Relaxed structures from a DFT study of Ir(CH3CH(CH2)CH3)(CO)3 adsorbed on Al/Ir-terminated IrAl(110)

They can include metastable forms and reference structures, such as a clean host or a free molecule. Learned potentials proposed many of the starting structures, and made any amorphous part.

A slab (Al56C7H9Ir57O3), relaxed in rev-vdW-DF2 with the first 56 atoms held:
132
Lattice="14.7277 0 0 -4.9092 12.1497 0 0 0 27.5" pbc="T T F"
Al 3.682 0 6
Al 11.046 0 6
Ir 1.227 0.868 6
Ir 8.591 0.868 6
Al 6.137 1.736 6
Al 13.5 1.736 6
Ir 3.682 2.603 6
Ir 11.046 2.603 6
Al 1.227 3.471 6
Al 8.591 3.471 6
Ir -1.227 4.339 6
Ir 6.137 4.339 6
Al 3.682 5.207 6
Al 11.046 5.207 6
Ir 1.227 6.075 6
Ir 8.591 6.075 6
Al -1.227 6.943 6
Al 6.137 6.943 6
Ir 3.682 7.811 6
Ir 11.046 7.811 6
Al 1.227 8.678 6
Al 8.591 8.678 6
Ir -1.227 9.546 6
Ir 6.137 9.546 6
Al -3.682 10.414 6
Al 3.682 10.414 6
Ir 1.227 11.282 6
Ir 8.591 11.282 6
Al 0 0 8.126
Al 7.364 0 8.126
Ir 4.909 0.868 8.126
Ir 12.273 0.868 8.126
Al 2.455 1.736 8.126
Al 9.819 1.736 8.126
Ir 0 2.603 8.126
Ir 7.364 2.603 8.126
Al 4.909 3.471 8.126
Al 12.273 3.471 8.126
Ir 2.455 4.339 8.126
Ir 9.819 4.339 8.126
Al 0 5.207 8.126
Al 7.364 5.207 8.126
Ir -2.455 6.075 8.126
Ir 4.909 6.075 8.126
Al 2.455 6.943 8.126
Al 9.819 6.943 8.126
Ir 0 7.811 8.126
Ir 7.364 7.811 8.126
Al -2.455 8.678 8.126
Al 4.909 8.678 8.126
Ir 2.455 9.546 8.126
Ir 9.819 9.546 8.126
Al 0 10.414 8.126
Al 7.364 10.414 8.126
Ir -2.455 11.282 8.126
Ir 4.909 11.282 8.126
Ir 1.246 0.83 10.225
Ir 8.582 0.869 10.197
Ir 3.715 2.568 10.232
Ir 11.039 2.6 10.193
Ir -1.237 4.341 10.189
Ir 6.14 4.344 10.193
Ir 1.229 6.072 10.183
Ir 8.592 6.078 10.192
Al -1.236 6.935 10.246
Ir 3.69 7.809 10.187
Ir 11.043 7.816 10.195
Ir -1.254 9.587 10.239
Ir 6.14 9.554 10.193
Al 3.687 10.418 10.249
Ir 8.593 11.283 10.197
Al 3.68 0.002 10.285
Al 11.044 0.002 10.267
Al 6.148 1.747 10.286
Al 13.493 1.736 10.255
Al 1.222 3.475 10.262
Al 8.594 3.475 10.256
Al 3.683 5.216 10.256
Al 11.04 5.204 10.269
Al 6.143 6.952 10.266
Al 1.231 8.672 10.26
Al 8.588 8.68 10.258
Al -3.692 10.409 10.292
Ir 1.19 11.329 10.255
Ir -0.016 7.744 12.245
Ir 12.263 0.881 12.271
Ir -0.042 2.614 12.26
Ir 7.388 2.63 12.273
Ir 9.8 4.332 12.272
Ir 2.457 4.367 12.259
Ir 4.913 6.102 12.27
Ir 12.266 6.068 12.271
Ir 7.378 7.825 12.271
Ir 2.511 9.536 12.25
Ir 9.79 9.532 12.278
Ir 4.91 11.279 12.272
Al 2.367 1.827 12.414
Al 4.927 3.563 12.434
Al -2.482 8.65 12.442
Al 0.08 10.276 12.412
Al 7.403 0.008 12.457
Al 14.669 0.008 12.475
Ir 4.882 0.937 12.516
Al 9.829 1.734 12.521
Al 12.246 3.481 12.524
Al -0.009 5.181 12.523
Al 7.371 5.241 12.524
Al 9.813 6.92 12.52
Al 2.455 6.953 12.502
Al 4.942 8.684 12.528
Al 7.345 10.425 12.524
Ir -2.483 11.35 12.473
C 4.713 1.398 14.348
C -2.608 11.581 14.438
Ir -0.525 11.192 14.576
H 1.871 12.129 15.225
O 4.638 2.017 15.342
O -3.299 11.826 15.366
C -0.848 9.611 15.49
H 1.753 10.444 15.767
C 1.23 11.415 15.774
O -1.051 8.6 16.01
H 5.419 0.709 17.205
H 7.914 0.776 17.172
C 1.064 11.906 17.216
C 7.373 0.041 17.786
H -0.743 10.822 17.823
H 3.065 11.268 17.82
H 0.776 9.926 18.09
C 0.312 10.925 18.116
H 7.302 0.438 18.809
H 0.328 11.272 19.16

A slab (Al56C7H9Ir57O3), relaxed in rev-vdW-DF2 with the first 56 atoms held:
132
Lattice="14.7277 0 0 -4.9092 12.1497 0 0 0 27.5" pbc="T T F"
Al 3.682 0 6
Al 11.046 0 6
Ir 1.227 0.868 6
Ir 8.591 0.868 6
Al 6.137 1.736 6
Al 13.5 1.736 6
Ir 3.682 2.603 6
Ir 11.046 2.603 6
Al 1.227 3.471 6
Al 8.591 3.471 6
Ir -1.227 4.339 6
Ir 6.137 4.339 6
Al 3.682 5.207 6
Al 11.046 5.207 6
Ir 1.227 6.075 6
Ir 8.591 6.075 6
Al -1.227 6.943 6
Al 6.137 6.943 6
Ir 3.682 7.811 6
Ir 11.046 7.811 6
Al 1.227 8.678 6
Al 8.591 8.678 6
Ir -1.227 9.546 6
Ir 6.137 9.546 6
Al -3.682 10.414 6
Al 3.682 10.414 6
Ir 1.227 11.282 6
Ir 8.591 11.282 6
Al 0 0 8.126
Al 7.364 0 8.126
Ir 4.909 0.868 8.126
Ir 12.273 0.868 8.126
Al 2.455 1.736 8.126
Al 9.819 1.736 8.126
Ir 0 2.603 8.126
Ir 7.364 2.603 8.126
Al 4.909 3.471 8.126
Al 12.273 3.471 8.126
Ir 2.455 4.339 8.126
Ir 9.819 4.339 8.126
Al 0 5.207 8.126
Al 7.364 5.207 8.126
Ir -2.455 6.075 8.126
Ir 4.909 6.075 8.126
Al 2.455 6.943 8.126
Al 9.819 6.943 8.126
Ir 0 7.811 8.126
Ir 7.364 7.811 8.126
Al -2.455 8.678 8.126
Al 4.909 8.678 8.126
Ir 2.455 9.546 8.126
Ir 9.819 9.546 8.126
Al 0 10.414 8.126
Al 7.364 10.414 8.126
Ir -2.455 11.282 8.126
Ir 4.909 11.282 8.126
Ir 1.228 0.87 10.193
Ir 8.592 0.868 10.184
Ir 3.682 2.61 10.197
Ir 11.056 2.599 10.186
Ir -1.224 4.345 10.192
Al 11.053 5.211 10.244
Ir 1.225 6.076 10.194
Ir 8.561 6.112 10.239
Ir 3.704 7.768 10.232
Ir 11.036 7.814 10.196
Ir -1.235 9.544 10.192
Ir 6.165 9.516 10.226
Ir 1.219 11.285 10.19
Ir 8.593 11.283 10.196
Al 11.049 0.006 10.257
Al 6.13 1.731 10.251
Al 13.506 1.741 10.269
Al 1.224 3.471 10.255
Al 8.596 3.466 10.26
Ir 6.104 4.39 10.255
Al 3.668 5.199 10.286
Al -1.232 6.945 10.265
Al 6.136 6.945 10.285
Al 1.218 8.683 10.255
Al 8.597 8.688 10.291
Al -3.682 10.418 10.259
Al 3.678 10.42 10.261
Al -1.231 12.148 10.269
Ir 9.889 4.329 12.245
Ir 4.904 0.861 12.274
Ir 12.277 0.881 12.273
Ir 7.352 2.549 12.251
Ir 0.018 2.619 12.271
Ir 2.423 4.322 12.274
Ir 12.271 6.072 12.268
Ir -0.021 7.828 12.269
Ir 2.423 9.557 12.258
Ir 9.836 9.572 12.277
Ir -2.469 11.278 12.272
Ir 4.912 11.32 12.261
Al 7.47 5.087 12.412
Al 2.365 6.958 12.432
Al 9.848 6.959 12.442
Al 4.848 8.789 12.414
Al 0.005 0.032 12.521
Al 2.452 1.713 12.525
Al 9.822 1.751 12.503
Al 4.886 3.433 12.459
Al 12.312 3.47 12.527
Al -0.024 5.217 12.524
Ir 4.852 6.126 12.514
Ir 7.311 7.86 12.473
Al -2.452 8.679 12.519
Al -0.021 10.424 12.524
Al 7.374 10.474 12.478
Al 2.447 12.13 12.521
C 4.482 6.441 14.349
C 7.135 8.054 14.437
Ir 6.797 5.959 14.575
H 5.12 4.005 15.22
O 3.917 6.724 15.338
O 7.138 8.785 15.367
C 8.394 5.735 15.491
H 6.748 3.565 15.771
C 6.002 4.378 15.772
O 9.412 5.589 16.017
H 4.015 3.165 17.171
C 5.584 4.697 17.212
H 4.85 5.519 17.194
H 5.57 2.6 17.83
C 4.879 3.457 17.787
H 7.176 6.08 17.81
H 7.552 4.36 18.097
C 6.747 5.114 18.112
H 4.518 3.654 18.808
H 6.409 5.218 19.153

A slab (Al56C7H9Ir57O3), relaxed in rev-vdW-DF2 with the first 56 atoms held:
132
Lattice="14.7277 0 0 -4.9092 12.1497 0 0 0 27.5" pbc="T T F"
Al 3.682 0 6
Al 11.046 0 6
Ir 1.227 0.868 6
Ir 8.591 0.868 6
Al 6.137 1.736 6
Al 13.5 1.736 6
Ir 3.682 2.603 6
Ir 11.046 2.603 6
Al 1.227 3.471 6
Al 8.591 3.471 6
Ir -1.227 4.339 6
Ir 6.137 4.339 6
Al 3.682 5.207 6
Al 11.046 5.207 6
Ir 1.227 6.075 6
Ir 8.591 6.075 6
Al -1.227 6.943 6
Al 6.137 6.943 6
Ir 3.682 7.811 6
Ir 11.046 7.811 6
Al 1.227 8.678 6
Al 8.591 8.678 6
Ir -1.227 9.546 6
Ir 6.137 9.546 6
Al -3.682 10.414 6
Al 3.682 10.414 6
Ir 1.227 11.282 6
Ir 8.591 11.282 6
Al 0 0 8.126
Al 7.364 0 8.126
Ir 4.909 0.868 8.126
Ir 12.273 0.868 8.126
Al 2.455 1.736 8.126
Al 9.819 1.736 8.126
Ir 0 2.603 8.126
Ir 7.364 2.603 8.126
Al 4.909 3.471 8.126
Al 12.273 3.471 8.126
Ir 2.455 4.339 8.126
Ir 9.819 4.339 8.126
Al 0 5.207 8.126
Al 7.364 5.207 8.126
Ir -2.455 6.075 8.126
Ir 4.909 6.075 8.126
Al 2.455 6.943 8.126
Al 9.819 6.943 8.126
Ir 0 7.811 8.126
Ir 7.364 7.811 8.126
Al -2.455 8.678 8.126
Al 4.909 8.678 8.126
Ir 2.455 9.546 8.126
Ir 9.819 9.546 8.126
Al 0 10.414 8.126
Al 7.364 10.414 8.126
Ir -2.455 11.282 8.126
Ir 4.909 11.282 8.126
Ir 1.217 0.858 10.186
Ir 8.584 0.871 10.199
Al 13.486 1.731 10.25
Ir 3.681 2.603 10.235
Ir 11.046 2.604 10.191
Ir -1.22 4.338 10.195
Ir 6.145 4.347 10.198
Ir 1.265 6.024 10.248
Ir 8.594 6.079 10.188
Ir 3.683 7.807 10.199
Ir 11.049 7.802 10.192
Ir -1.225 9.548 10.195
Ir 6.133 9.555 10.193
Ir 1.191 11.333 10.248
Ir 8.59 11.281 10.191
Al 11.044 0.004 10.263
Al 6.141 1.749 10.284
Al 1.22 3.458 10.289
Al 8.606 3.477 10.251
Al 3.696 5.21 10.284
Al 11.051 5.204 10.259
Al -1.221 6.939 10.267
Al 6.146 6.962 10.255
Al 1.227 8.678 10.265
Al 8.593 8.681 10.258
Al -3.692 10.396 10.253
Al 3.675 10.418 10.268
Al -1.243 12.144 10.289
Ir 12.273 0.867 12.268
Ir -0.074 2.587 12.265
Ir 7.426 2.619 12.269
Ir 9.829 4.346 12.266
Ir 4.943 6.132 12.27
Ir 12.264 6.065 12.271
Ir 0.002 7.8 12.268
Ir 7.378 7.835 12.267
Ir 9.811 9.531 12.27
Ir 2.448 9.553 12.269
Ir -2.494 11.212 12.266
Ir 4.917 11.293 12.272
Al 2.308 1.631 12.351
Al 5.013 3.545 12.371
Ir 4.907 0.882 12.47
Al 9.855 1.741 12.523
Al 12.242 3.47 12.536
Ir 2.47 4.335 12.47
Al -0.028 5.203 12.486
Al 7.425 5.259 12.47
Al 9.82 6.943 12.526
Al 2.455 6.971 12.485
Al -2.467 8.635 12.526
Al 4.922 8.72 12.516
Al -0.01 10.386 12.487
Al 7.369 10.424 12.522
Al 2.48 12.144 12.485
Al 9.771 12.107 12.53
Ir 3.571 2.528 14.374
C 4.943 0.902 14.49
C 2.492 4.359 14.49
H 6.858 3.162 14.759
H 5.251 5.425 14.754
O 5.439 0.333 15.401
O 2.115 5.013 15.4
C 2.331 1.647 15.465
C 5.44 5.422 15.848
C 6.917 3.347 15.852
H 7.793 3.994 16.016
H 6.337 6.039 16.015
O 1.563 1.103 16.133
H 7.103 2.376 16.334
H 4.581 5.916 16.325
C 4.404 3.121 16.355
C 5.644 4.005 16.382
H 4.61 2.165 16.853
H 3.567 3.626 16.853
H 5.799 4.118 17.48

A slab (Al56C7H9Ir57O3), relaxed in rev-vdW-DF2 with the first 56 atoms held:
132
Lattice="14.7277 0 0 -4.9092 12.1497 0 0 0 27.5" pbc="T T F"
Al 3.682 0 6
Al 11.046 0 6
Ir 1.227 0.868 6
Ir 8.591 0.868 6
Al 6.137 1.736 6
Al 13.5 1.736 6
Ir 3.682 2.603 6
Ir 11.046 2.603 6
Al 1.227 3.471 6
Al 8.591 3.471 6
Ir -1.227 4.339 6
Ir 6.137 4.339 6
Al 3.682 5.207 6
Al 11.046 5.207 6
Ir 1.227 6.075 6
Ir 8.591 6.075 6
Al -1.227 6.943 6
Al 6.137 6.943 6
Ir 3.682 7.811 6
Ir 11.046 7.811 6
Al 1.227 8.678 6
Al 8.591 8.678 6
Ir -1.227 9.546 6
Ir 6.137 9.546 6
Al -3.682 10.414 6
Al 3.682 10.414 6
Ir 1.227 11.282 6
Ir 8.591 11.282 6
Al 0 0 8.126
Al 7.364 0 8.126
Ir 4.909 0.868 8.126
Ir 12.273 0.868 8.126
Al 2.455 1.736 8.126
Al 9.819 1.736 8.126
Ir 0 2.603 8.126
Ir 7.364 2.603 8.126
Al 4.909 3.471 8.126
Al 12.273 3.471 8.126
Ir 2.455 4.339 8.126
Ir 9.819 4.339 8.126
Al 0 5.207 8.126
Al 7.364 5.207 8.126
Ir -2.455 6.075 8.126
Ir 4.909 6.075 8.126
Al 2.455 6.943 8.126
Al 9.819 6.943 8.126
Ir 0 7.811 8.126
Ir 7.364 7.811 8.126
Al -2.455 8.678 8.126
Al 4.909 8.678 8.126
Ir 2.455 9.546 8.126
Ir 9.819 9.546 8.126
Al 0 10.414 8.126
Al 7.364 10.414 8.126
Ir -2.455 11.282 8.126
Ir 4.909 11.282 8.126
Ir 1.218 0.87 10.189
Ir 8.594 0.872 10.193
Ir 3.683 2.601 10.183
Ir 11.046 2.607 10.193
Al 1.219 3.464 10.246
Ir -1.23 4.345 10.196
Ir 6.145 4.337 10.187
Ir 1.2 6.116 10.239
Ir 8.594 6.082 10.193
Al 6.142 6.947 10.248
Ir 11.048 7.811 10.197
Ir -1.209 9.508 10.224
Ir 6.129 9.549 10.196
Ir 1.26 11.247 10.232
Ir 8.584 11.278 10.193
Al 3.675 0.005 10.262
Al 11.048 0.004 10.257
Al 6.137 1.744 10.256
Al 13.495 1.733 10.27
Al 8.597 3.48 10.267
Al 3.685 5.201 10.26
Al 11.044 5.209 10.258
Al -1.237 6.938 10.294
Ir 3.645 7.856 10.254
Al 1.226 8.68 10.286
Al 8.589 8.68 10.267
Al -3.69 10.414 10.255
Al 3.694 10.426 10.285
Ir 2.437 4.274 12.247
Ir 4.965 6.066 12.248
Ir 4.914 0.895 12.258
Ir 12.255 0.861 12.273
Ir -0.005 2.597 12.271
Ir 7.366 2.628 12.271
Ir 9.833 4.355 12.271
Ir 12.245 6.061 12.279
Ir 7.363 7.81 12.272
Ir 9.808 9.56 12.271
Ir -2.499 11.292 12.259
Ir 4.933 11.31 12.275
Al 7.384 0.086 12.439
Al -0.028 5.178 12.446
Al 2.524 6.803 12.414
Al 4.946 8.694 12.443
Al -0.092 10.506 12.405
Al 14.699 0.01 12.525
Al 2.447 1.71 12.523
Al 9.825 1.771 12.525
Al 12.269 3.449 12.521
Al 4.908 3.481 12.501
Al 7.397 5.212 12.525
Al 9.798 6.955 12.525
Ir -0.026 7.878 12.478
Al -2.514 8.685 12.474
Ir 2.427 9.602 12.508
Al 7.375 10.414 12.522
C 2.127 10.049 14.335
C -0.156 8.113 14.439
Ir 1.949 7.735 14.589
H 4.411 7.144 15.04
O 1.913 10.692 15.295
O -0.852 8.345 15.366
H 4.413 9.764 15.399
C 1.558 6.19 15.541
H 6.444 8.342 15.503
C 3.766 7.71 15.742
O 1.323 5.231 16.138
C 4.464 8.997 16.194
C 5.953 8.691 16.427
H 3.645 7.059 16.624
H 6.484 9.59 16.777
H 6.075 7.906 17.191
H 2.755 9.72 17.365
C 3.835 9.558 17.471
H 4.296 10.517 17.752
H 3.993 8.854 18.304

A slab (Al56C7H9Ir57O3), relaxed in rev-vdW-DF2 with the first 56 atoms held:
132
Lattice="14.7277 0 0 -4.9092 12.1497 0 0 0 27.5" pbc="T T F"
Al 3.682 0 6
Al 11.046 0 6
Ir 1.227 0.868 6
Ir 8.591 0.868 6
Al 6.137 1.736 6
Al 13.5 1.736 6
Ir 3.682 2.603 6
Ir 11.046 2.603 6
Al 1.227 3.471 6
Al 8.591 3.471 6
Ir -1.227 4.339 6
Ir 6.137 4.339 6
Al 3.682 5.207 6
Al 11.046 5.207 6
Ir 1.227 6.075 6
Ir 8.591 6.075 6
Al -1.227 6.943 6
Al 6.137 6.943 6
Ir 3.682 7.811 6
Ir 11.046 7.811 6
Al 1.227 8.678 6
Al 8.591 8.678 6
Ir -1.227 9.546 6
Ir 6.137 9.546 6
Al -3.682 10.414 6
Al 3.682 10.414 6
Ir 1.227 11.282 6
Ir 8.591 11.282 6
Al 0 0 8.126
Al 7.364 0 8.126
Ir 4.909 0.868 8.126
Ir 12.273 0.868 8.126
Al 2.455 1.736 8.126
Al 9.819 1.736 8.126
Ir 0 2.603 8.126
Ir 7.364 2.603 8.126
Al 4.909 3.471 8.126
Al 12.273 3.471 8.126
Ir 2.455 4.339 8.126
Ir 9.819 4.339 8.126
Al 0 5.207 8.126
Al 7.364 5.207 8.126
Ir -2.455 6.075 8.126
Ir 4.909 6.075 8.126
Al 2.455 6.943 8.126
Al 9.819 6.943 8.126
Ir 0 7.811 8.126
Ir 7.364 7.811 8.126
Al -2.455 8.678 8.126
Al 4.909 8.678 8.126
Ir 2.455 9.546 8.126
Ir 9.819 9.546 8.126
Al 0 10.414 8.126
Al 7.364 10.414 8.126
Ir -2.455 11.282 8.126
Ir 4.909 11.282 8.126
Ir 1.228 0.872 10.192
Ir 8.594 0.863 10.184
Al 6.128 1.725 10.244
Ir 3.681 2.609 10.194
Ir 11.049 2.612 10.194
Ir -1.223 4.346 10.192
Ir 6.107 4.378 10.238
Ir 1.228 6.074 10.195
Ir 3.7 7.774 10.224
Ir 11.038 7.814 10.193
Ir -1.235 9.543 10.192
Ir 6.173 9.506 10.237
Ir 1.219 11.283 10.188
Ir 8.593 11.285 10.193
Al 11.048 0.008 10.258
Al 13.507 1.744 10.268
Al 1.227 3.473 10.257
Al 8.592 3.462 10.264
Al 3.669 5.202 10.29
Al 11.054 5.214 10.257
Ir 8.558 6.114 10.261
Al -1.226 6.947 10.261
Al 6.134 6.943 10.284
Al 1.219 8.679 10.256
Al 8.602 8.688 10.287
Al -3.679 10.42 10.255
Al 3.677 10.416 10.262
Al -1.232 12.147 10.27
Ir 7.343 2.524 12.249
Ir 4.907 0.859 12.272
Ir 12.278 0.891 12.272
Ir 0.023 2.617 12.273
Ir 2.43 4.323 12.277
Ir 9.882 4.313 12.279
Ir -2.437 6.087 12.268
Ir -0.014 7.823 12.272
Ir 2.414 9.556 12.259
Ir 9.842 9.579 12.274
Ir -2.472 11.275 12.27
Ir 4.916 11.301 12.261
Al 4.88 3.439 12.446
Al 7.42 5.051 12.386
Al 9.875 6.971 12.423
Al 4.83 8.77 12.413
Al 7.382 10.496 12.44
Al 0.009 0.037 12.527
Al 2.456 1.713 12.523
Al 9.816 1.724 12.492
Al 12.325 3.477 12.501
Al -0.01 5.218 12.529
Ir 4.863 6.158 12.468
Al 2.384 6.952 12.468
Ir 7.357 7.841 12.536
Al -2.44 8.686 12.53
Al -0.027 10.421 12.525
Al 2.448 12.117 12.532
H 9.748 4.626 14.328
C 4.715 6.446 14.415
C 7.235 8.284 14.37
Ir 6.779 5.891 14.561
O 4.043 6.755 15.338
H 8.31 3.005 15.414
H 9.119 6.87 15.362
O 7.218 8.824 15.408
C 6.222 4.426 15.543
C 9.597 4.773 15.463
H 11.357 6.072 15.521
C 8.61 5.932 15.642
H 11.701 4.357 15.86
H 9.966 2.698 15.969
C 9.14 3.425 16.002
C 10.969 5.166 16.013
O 5.778 3.542 16.141
H 8.359 6.02 16.714
H 8.813 3.513 17.051
H 10.904 5.365 17.095

A slab (Al56C7H9Ir57O3), relaxed in rev-vdW-DF2 with the first 56 atoms held:
132
Lattice="14.7277 0 0 -4.9092 12.1497 0 0 0 27.5" pbc="T T F"
Al 3.682 0 6
Al 11.046 0 6
Ir 1.227 0.868 6
Ir 8.591 0.868 6
Al 6.137 1.736 6
Al 13.5 1.736 6
Ir 3.682 2.603 6
Ir 11.046 2.603 6
Al 1.227 3.471 6
Al 8.591 3.471 6
Ir -1.227 4.339 6
Ir 6.137 4.339 6
Al 3.682 5.207 6
Al 11.046 5.207 6
Ir 1.227 6.075 6
Ir 8.591 6.075 6
Al -1.227 6.943 6
Al 6.137 6.943 6
Ir 3.682 7.811 6
Ir 11.046 7.811 6
Al 1.227 8.678 6
Al 8.591 8.678 6
Ir -1.227 9.546 6
Ir 6.137 9.546 6
Al -3.682 10.414 6
Al 3.682 10.414 6
Ir 1.227 11.282 6
Ir 8.591 11.282 6
Al 0 0 8.126
Al 7.364 0 8.126
Ir 4.909 0.868 8.126
Ir 12.273 0.868 8.126
Al 2.455 1.736 8.126
Al 9.819 1.736 8.126
Ir 0 2.603 8.126
Ir 7.364 2.603 8.126
Al 4.909 3.471 8.126
Al 12.273 3.471 8.126
Ir 2.455 4.339 8.126
Ir 9.819 4.339 8.126
Al 0 5.207 8.126
Al 7.364 5.207 8.126
Ir -2.455 6.075 8.126
Ir 4.909 6.075 8.126
Al 2.455 6.943 8.126
Al 9.819 6.943 8.126
Ir 0 7.811 8.126
Ir 7.364 7.811 8.126
Al -2.455 8.678 8.126
Al 4.909 8.678 8.126
Ir 2.455 9.546 8.126
Ir 9.819 9.546 8.126
Al 0 10.414 8.126
Al 7.364 10.414 8.126
Ir -2.455 11.282 8.126
Ir 4.909 11.282 8.126
Ir 1.258 0.829 10.238
Ir 8.586 0.861 10.192
Ir 3.683 2.598 10.194
Ir 11.043 2.595 10.194
Al 1.236 3.482 10.244
Ir -1.23 4.344 10.184
Ir 6.136 4.335 10.192
Ir 1.235 6.074 10.189
Ir 8.589 6.072 10.194
Ir 3.69 7.814 10.192
Ir 11.009 7.851 10.237
Ir 6.144 9.543 10.193
Ir -1.246 9.583 10.224
Ir 1.226 11.283 10.195
Al 3.695 0.005 10.29
Al 6.137 1.734 10.257
Al 13.5 1.746 10.264
Al 8.584 3.463 10.268
Al 3.686 5.209 10.27
Al 11.044 5.199 10.258
Al -1.223 6.94 10.262
Al 6.134 6.937 10.255
Al 1.235 8.678 10.256
Al 8.58 8.668 10.287
Al -3.679 10.414 10.284
Al 3.681 10.41 10.261
Ir 8.624 11.243 10.261
Al 6.128 12.143 10.256
Ir 0.021 2.683 12.249
Ir 4.934 0.884 12.277
Ir 12.209 0.894 12.278
Ir 7.341 2.59 12.273
Ir 2.457 4.348 12.272
Ir 9.813 4.317 12.272
Ir 4.927 6.082 12.27
Ir 12.266 6.056 12.261
Ir 0.04 7.801 12.259
Ir 7.34 7.778 12.274
Ir 2.468 9.534 12.272
Ir 4.891 11.27 12.268
Al -0.056 0.157 12.385
Al 2.484 1.768 12.445
Al 9.8 6.862 12.441
Al -2.376 8.586 12.413
Al 7.307 10.385 12.423
Al 9.766 1.731 12.5
Al 4.908 3.495 12.523
Al 12.276 3.483 12.491
Al 0.007 5.24 12.531
Al 7.355 5.171 12.527
Al 2.481 6.936 12.525
Al 4.894 8.671 12.53
Ir 9.825 9.516 12.536
Al 0.07 10.405 12.468
Ir -2.409 11.198 12.469
Al 2.464 12.139 12.529
H 12.341 0.585 14.324
C 9.947 9.078 14.372
C -2.262 10.909 14.415
Ir -4.328 11.464 14.56
O -1.593 10.598 15.339
H 13.781 2.203 15.413
O 9.962 8.536 15.41
H 8.056 10.489 15.364
C 12.491 0.438 15.459
C 1.137 0.781 15.54
H 5.819 11.292 15.511
C 8.567 11.427 15.64
H 10.387 0.857 15.852
C 11.117 0.047 16.006
C 12.948 1.786 15.998
H 12.124 2.515 15.959
O 1.579 1.666 16.138
H 8.819 11.342 16.712
H 13.271 1.699 17.048
H 6.271 11.996 17.088
